Relaxed structures from a DFT study of the step SiH3CH3(g) → SiH2CH3* + H* (at neighbouring atoms of two dimers in one row (bare Ge and bare Ge)) on clean Si(001)-2×1

They can include metastable forms, forms that only their symmetry keeps from distorting, and reference structures, such as a clean host or a free molecule. Many lattices were held, and may come from another functional. Learned potentials proposed many of the starting structures, and made any amorphous part.

A slab (1 C, 2 Ge, 38 H and 111 Si atoms), relaxed in r2SCAN+rVV10 with the first 64 atoms held:
152
Lattice="15.3748 0 0 0 15.3748 0 0 0 22" pbc="T T F"
H 1.922 0.789 4.75
H 5.766 0.789 4.75
H 9.609 0.789 4.75
H 13.453 0.789 4.75
H 1.922 3.055 4.75
H 5.766 3.055 4.75
H 9.609 3.055 4.75
H 13.453 3.055 4.75
H 1.922 4.633 4.75
H 5.766 4.633 4.75
H 9.609 4.633 4.75
H 13.453 4.633 4.75
H 1.922 6.899 4.75
H 5.766 6.899 4.75
H 9.609 6.899 4.75
H 13.453 6.899 4.75
H 1.922 8.476 4.75
H 5.766 8.476 4.75
H 9.609 8.476 4.75
H 13.453 8.476 4.75
H 1.922 10.742 4.75
H 5.766 10.742 4.75
H 9.609 10.742 4.75
H 13.453 10.742 4.75
H 1.922 12.32 4.75
H 5.766 12.32 4.75
H 9.609 12.32 4.75
H 13.453 12.32 4.75
H 1.922 14.586 4.75
H 5.766 14.586 4.75
H 9.609 14.586 4.75
H 13.453 14.586 4.75
Si 1.922 1.922 5.718
Si 5.766 1.922 5.718
Si 9.609 1.922 5.718
Si 13.453 1.922 5.718
Si 1.922 5.766 5.718
Si 5.766 5.766 5.718
Si 9.609 5.766 5.718
Si 13.453 5.766 5.718
Si 1.922 9.609 5.718
Si 5.766 9.609 5.718
Si 9.609 9.609 5.718
Si 13.453 9.609 5.718
Si 1.922 13.453 5.718
Si 5.766 13.453 5.718
Si 9.609 13.453 5.718
Si 13.453 13.453 5.718
Si 0 1.922 7.077
Si 3.844 1.922 7.077
Si 7.687 1.922 7.077
Si 11.531 1.922 7.077
Si 0 5.766 7.077
Si 3.844 5.766 7.077
Si 7.687 5.766 7.077
Si 11.531 5.766 7.077
Si 0 9.609 7.077
Si 3.844 9.609 7.077
Si 7.687 9.609 7.077
Si 11.531 9.609 7.077
Si 0 13.453 7.077
Si 3.844 13.453 7.077
Si 7.687 13.453 7.077
Si 11.531 13.453 7.077
Si 3.898 0.003 8.422
Si 7.667 -0.001 8.43
Si 11.59 -0.001 8.431
Si 15.357 0.002 8.429
Si 3.862 3.844 8.437
Si 7.63 3.845 8.436
Si 11.543 3.841 8.438
Si 15.311 3.843 8.431
Si 3.909 7.685 8.427
Si 7.682 7.693 8.447
Si 11.589 7.69 8.438
Si 15.361 7.685 8.432
Si 3.861 11.531 8.431
Si 7.632 11.529 8.432
Si 11.552 11.53 8.432
Si 15.314 11.53 8.427
Si 1.949 0.003 9.685
Si 9.633 0.003 9.69
Si 1.89 3.845 9.689
Si 9.58 3.854 9.705
Si 1.956 7.683 9.684
Si 9.649 7.693 9.726
Si 1.892 11.529 9.685
Si 9.59 11.509 9.694
Si 5.78 0.016 9.87
Si 13.482 0.008 9.881
Si 13.424 3.844 9.888
Si 5.74 3.852 9.892
Si 5.789 7.677 9.885
Si 13.485 7.678 9.884
Si 5.74 11.526 9.881
Si 13.43 11.527 9.883
Si 1.919 1.922 11.014
Si 9.605 1.918 11.022
Si 1.924 5.766 11.018
Si 9.591 5.764 11.041
Si 1.921 9.606 11.007
Si 9.614 13.439 10.99
Si 1.915 13.454 11.004
Si 9.601 9.627 11.063
Si 5.76 1.925 11.292
Si 13.448 1.923 11.297
Si 5.782 5.766 11.312
Si 13.443 5.761 11.298
Si 5.752 9.602 11.283
Si 13.466 9.601 11.282
Si 5.73 13.467 11.257
Si 13.467 13.458 11.275
Si 3.735 1.82 12.545
Si 11.419 1.824 12.55
Si 0.102 2.028 12.549
Si 0.101 5.658 12.546
Si 3.745 5.875 12.548
Si 3.733 9.496 12.539
Si 7.77 9.573 12.52
Si 0.11 9.709 12.541
Si 0.107 13.348 12.543
Si 7.761 13.456 12.469
Si 3.725 13.565 12.538
Si 11.44 13.567 12.512
Si 7.777 2.052 12.559
Si 7.813 5.706 12.554
Si 11.422 5.873 12.558
Si 11.471 9.45 12.573
Si 0.99 0.002 13.282
Si 8.693 0.052 13.274
Si 2.854 3.85 13.282
Si 10.525 3.856 13.276
Si 0.989 7.681 13.285
Si 2.854 11.528 13.269
Si 10.742 11.504 13.299
Ge 8.433 7.662 13.803
Ge 8.364 11.533 13.766
Si 3.217 0.002 14.004
Si 0.629 3.845 14.002
Si 8.303 3.868 13.978
Si 3.216 7.688 14.007
Si 10.918 7.664 14.042
Si 0.63 11.528 13.996
Si 10.915 15.368 13.995
H 7.762 7.687 15.191
H 5.285 12.351 15.349
H 5.385 10.58 15.447
C 5.696 11.515 15.923
Si 7.562 11.624 15.999
H 8.008 12.907 16.601
H 8.147 10.496 16.766
H 5.261 11.547 16.926

A slab (1 C, 2 Ge, 38 H and 111 Si atoms), relaxed in rev-vdW-DF2 with the first 64 atoms held:
152
Lattice="15.3748 0 0 0 15.3748 0 0 0 22" pbc="T T F"
H 1.922 0.789 4.75
H 5.766 0.789 4.75
H 9.609 0.789 4.75
H 13.453 0.789 4.75
H 1.922 3.055 4.75
H 5.766 3.055 4.75
H 9.609 3.055 4.75
H 13.453 3.055 4.75
H 1.922 4.633 4.75
H 5.766 4.633 4.75
H 9.609 4.633 4.75
H 13.453 4.633 4.75
H 1.922 6.899 4.75
H 5.766 6.899 4.75
H 9.609 6.899 4.75
H 13.453 6.899 4.75
H 1.922 8.476 4.75
H 5.766 8.476 4.75
H 9.609 8.476 4.75
H 13.453 8.476 4.75
H 1.922 10.742 4.75
H 5.766 10.742 4.75
H 9.609 10.742 4.75
H 13.453 10.742 4.75
H 1.922 12.32 4.75
H 5.766 12.32 4.75
H 9.609 12.32 4.75
H 13.453 12.32 4.75
H 1.922 14.586 4.75
H 5.766 14.586 4.75
H 9.609 14.586 4.75
H 13.453 14.586 4.75
Si 1.922 1.922 5.718
Si 5.766 1.922 5.718
Si 9.609 1.922 5.718
Si 13.453 1.922 5.718
Si 1.922 5.766 5.718
Si 5.766 5.766 5.718
Si 9.609 5.766 5.718
Si 13.453 5.766 5.718
Si 1.922 9.609 5.718
Si 5.766 9.609 5.718
Si 9.609 9.609 5.718
Si 13.453 9.609 5.718
Si 1.922 13.453 5.718
Si 5.766 13.453 5.718
Si 9.609 13.453 5.718
Si 13.453 13.453 5.718
Si 0 1.922 7.077
Si 3.844 1.922 7.077
Si 7.687 1.922 7.077
Si 11.531 1.922 7.077
Si 0 5.766 7.077
Si 3.844 5.766 7.077
Si 7.687 5.766 7.077
Si 11.531 5.766 7.077
Si 0 9.609 7.077
Si 3.844 9.609 7.077
Si 7.687 9.609 7.077
Si 11.531 9.609 7.077
Si 0 13.453 7.077
Si 3.844 13.453 7.077
Si 7.687 13.453 7.077
Si 11.531 13.453 7.077
Si 3.897 0.004 8.434
Si 11.59 0 8.443
Si 15.357 0.002 8.44
Si 3.861 3.844 8.448
Si 7.629 3.844 8.449
Si 11.542 3.841 8.45
Si 15.31 3.843 8.444
Si 3.909 7.685 8.44
Si 11.591 7.689 8.449
Si 15.362 7.685 8.444
Si 3.861 11.531 8.442
Si 7.634 11.529 8.445
Si 11.552 11.53 8.442
Si 15.314 11.531 8.44
Si 7.667 15.373 8.442
Si 7.682 7.692 8.457
Si 1.947 0.004 9.709
Si 9.633 0.004 9.715
Si 1.891 3.845 9.715
Si 9.581 3.854 9.731
Si 1.955 7.683 9.71
Si 9.65 7.69 9.746
Si 1.894 11.529 9.709
Si 9.593 11.508 9.719
Si 5.781 0.017 9.888
Si 13.483 0.009 9.9
Si 13.423 3.844 9.907
Si 5.738 3.853 9.911
Si 5.79 7.677 9.904
Si 13.487 7.676 9.902
Si 5.74 11.525 9.899
Si 13.429 11.527 9.902
Si 1.921 9.607 11.043
Si 9.615 13.439 11.026
Si 1.916 13.454 11.039
Si 1.919 1.922 11.05
Si 9.606 1.918 11.06
Si 1.923 5.766 11.056
Si 9.591 5.765 11.077
Si 9.601 9.623 11.095
Si 5.759 1.925 11.318
Si 13.448 1.923 11.324
Si 5.782 5.766 11.34
Si 13.442 5.76 11.326
Si 5.75 9.601 11.308
Si 13.464 9.6 11.307
Si 5.725 13.468 11.281
Si 13.468 13.459 11.301
Si 7.754 13.46 12.508
Si 3.74 1.81 12.591
Si 11.426 1.815 12.597
Si 0.097 2.037 12.593
Si 7.771 2.064 12.602
Si 0.094 5.649 12.59
Si 7.81 5.696 12.596
Si 3.75 5.884 12.593
Si 11.426 5.883 12.603
Si 11.473 9.435 12.611
Si 3.738 9.488 12.583
Si 7.766 9.566 12.56
Si 0.104 9.718 12.583
Si 0.103 13.338 12.587
Si 3.729 13.575 12.582
Si 11.446 13.583 12.556
Si 0.991 0.001 13.328
Si 8.696 0.059 13.322
Si 2.853 3.85 13.328
Si 10.521 3.854 13.32
Si 0.989 7.682 13.33
Si 2.851 11.529 13.312
Si 10.75 11.506 13.342
Ge 8.357 11.532 13.818
Ge 8.441 7.654 13.858
Si 3.235 0.002 14.094
Si 0.611 3.844 14.09
Si 8.284 3.87 14.065
Si 3.233 7.689 14.094
Si 10.946 7.663 14.137
Si 0.611 11.528 14.085
Si 10.933 15.37 14.087
H 7.743 7.684 15.252
H 5.253 12.353 15.388
H 5.356 10.567 15.499
C 5.664 11.513 15.975
Si 7.542 11.628 16.061
H 7.983 12.925 16.665
H 8.127 10.493 16.84
H 5.22 11.551 16.984

A slab (1 C, 2 Ge, 38 H and 111 Si atoms), relaxed in PBEsol with the first 64 atoms held:
152
Lattice="15.3748 0 0 0 15.3748 0 0 0 22" pbc="T T F"
H 1.922 0.789 4.75
H 5.766 0.789 4.75
H 9.609 0.789 4.75
H 13.453 0.789 4.75
H 1.922 3.055 4.75
H 5.766 3.055 4.75
H 9.609 3.055 4.75
H 13.453 3.055 4.75
H 1.922 4.633 4.75
H 5.766 4.633 4.75
H 9.609 4.633 4.75
H 13.453 4.633 4.75
H 1.922 6.899 4.75
H 5.766 6.899 4.75
H 9.609 6.899 4.75
H 13.453 6.899 4.75
H 1.922 8.476 4.75
H 5.766 8.476 4.75
H 9.609 8.476 4.75
H 13.453 8.476 4.75
H 1.922 10.742 4.75
H 5.766 10.742 4.75
H 9.609 10.742 4.75
H 13.453 10.742 4.75
H 1.922 12.32 4.75
H 5.766 12.32 4.75
H 9.609 12.32 4.75
H 13.453 12.32 4.75
H 1.922 14.586 4.75
H 5.766 14.586 4.75
H 9.609 14.586 4.75
H 13.453 14.586 4.75
Si 1.922 1.922 5.718
Si 5.766 1.922 5.718
Si 9.609 1.922 5.718
Si 13.453 1.922 5.718
Si 1.922 5.766 5.718
Si 5.766 5.766 5.718
Si 9.609 5.766 5.718
Si 13.453 5.766 5.718
Si 1.922 9.609 5.718
Si 5.766 9.609 5.718
Si 9.609 9.609 5.718
Si 13.453 9.609 5.718
Si 1.922 13.453 5.718
Si 5.766 13.453 5.718
Si 9.609 13.453 5.718
Si 13.453 13.453 5.718
Si 0 1.922 7.077
Si 3.844 1.922 7.077
Si 7.687 1.922 7.077
Si 11.531 1.922 7.077
Si 0 5.766 7.077
Si 3.844 5.766 7.077
Si 7.687 5.766 7.077
Si 11.531 5.766 7.077
Si 0 9.609 7.077
Si 3.844 9.609 7.077
Si 7.687 9.609 7.077
Si 11.531 9.609 7.077
Si 0 13.453 7.077
Si 3.844 13.453 7.077
Si 7.687 13.453 7.077
Si 11.531 13.453 7.077
Si 3.902 0.004 8.421
Si 7.668 -0.001 8.429
Si 11.593 -0.001 8.432
Si 15.357 0.002 8.428
Si 3.862 3.844 8.435
Si 7.624 3.844 8.436
Si 11.542 3.841 8.436
Si 15.304 3.843 8.431
Si 3.915 7.685 8.427
Si 7.684 7.692 8.446
Si 11.594 7.69 8.439
Si 15.361 7.686 8.432
Si 3.861 11.53 8.43
Si 7.627 11.529 8.432
Si 11.552 11.53 8.429
Si 15.307 11.531 8.428
Si 1.95 0.004 9.684
Si 9.634 0.001 9.692
Si 1.888 3.845 9.687
Si 9.578 3.853 9.703
Si 1.958 7.682 9.684
Si 9.652 7.694 9.726
Si 1.891 11.529 9.683
Si 9.588 11.507 9.689
Si 5.784 0.018 9.867
Si 13.485 0.007 9.881
Si 13.419 3.844 9.887
Si 5.735 3.854 9.892
Si 5.794 7.676 9.883
Si 13.489 7.678 9.884
Si 5.737 11.524 9.881
Si 13.424 11.527 9.885
Si 1.919 1.922 11.016
Si 9.606 1.918 11.025
Si 1.923 5.765 11.021
Si 9.595 5.762 11.041
Si 1.92 9.606 11.01
Si 9.614 13.435 10.993
Si 1.915 13.453 11.006
Si 9.604 9.63 11.065
Si 5.723 13.47 11.247
Si 5.76 1.926 11.286
Si 13.449 1.923 11.291
Si 5.785 5.767 11.31
Si 13.443 5.76 11.294
Si 5.751 9.598 11.279
Si 13.463 9.602 11.28
Si 13.465 13.458 11.273
Si 3.738 1.804 12.542
Si 11.425 1.806 12.549
Si 0.098 2.046 12.546
Si 0.096 5.639 12.544
Si 3.749 5.893 12.543
Si 3.736 9.479 12.536
Si 7.768 9.566 12.519
Si 0.106 9.727 12.539
Si 0.104 13.331 12.541
Si 7.751 13.454 12.461
Si 3.727 13.587 12.537
Si 11.439 13.587 12.513
Si 7.773 2.075 12.554
Si 7.816 5.688 12.551
Si 11.427 5.885 12.557
Si 11.471 9.431 12.574
Si 1.001 0.003 13.233
Si 8.707 0.063 13.222
Si 2.843 3.852 13.231
Si 10.511 3.853 13.222
Si 0.998 7.681 13.236
Si 2.845 11.53 13.221
Si 10.722 11.503 13.244
Ge 8.447 7.65 13.79
Ge 8.355 11.532 13.763
Si 3.213 0.007 14.029
Si 0.633 3.844 14.025
Si 8.307 3.869 14.004
Si 3.21 7.687 14.026
Si 0.635 11.529 14.018
Si 10.911 15.369 14.023
Si 10.92 7.659 14.068
H 7.776 7.676 15.189
H 5.283 12.362 15.402
H 5.38 10.577 15.52
C 5.711 11.524 15.98
Si 7.583 11.626 16.01
H 8.056 12.916 16.611
H 8.184 10.481 16.769
H 5.305 11.57 17.005
